Relaxed structures from a DFT study of the gas-phase abstraction NbBr5 + CH3 → NbBr4 + CH3Br

They can include metastable forms and fragments. Learned potentials proposed many of the starting structures.

A free molecule (4 Br and 1 Nb atoms, doublet), relaxed in ωB97X-D3(BJ):
5
pbc="F F F"
Nb -0.001 -0.001 0.001
Br 1.95 -1.287 0.549
Br -1.644 -0.483 1.683
Br -0.624 -0.607 -2.237
Br 0.318 2.378 0.004

The products' complex (5 Br, 1 C, 3 H and 1 Nb atoms, doublet), relaxed in ωB97X-D3(BJ):
10
pbc="F F F"
Nb 0.213 1.546 0.549
Br 0.346 -0.32 -1.523
Br 1.798 0.08 1.661
Br 1.185 2.915 -1.214
Br -2.165 1.062 0.503
Br 0.119 3.244 2.276
C -0.294 -1.93 -0.671
H 0.374 -2.134 0.173
H -1.318 -1.734 -0.335
H -0.258 -2.729 -1.419

The reactants' complex (5 Br, 1 C, 3 H and 1 Nb atoms, doublet), relaxed in ωB97X-D3(BJ):
10
pbc="F F F"
Nb 0.755 0.483 0.695
Br 2.094 -1.33 -0.267
Br -0.153 -1.163 2.27
Br 1.05 1.712 -1.405
Br 2.36 1.57 2.058
Br -1.237 1.842 1.125
C -1.146 -0.731 -1.059
H -1.743 0.15 -1.302
H -1.522 -1.421 -0.3
H -0.458 -1.114 -1.815
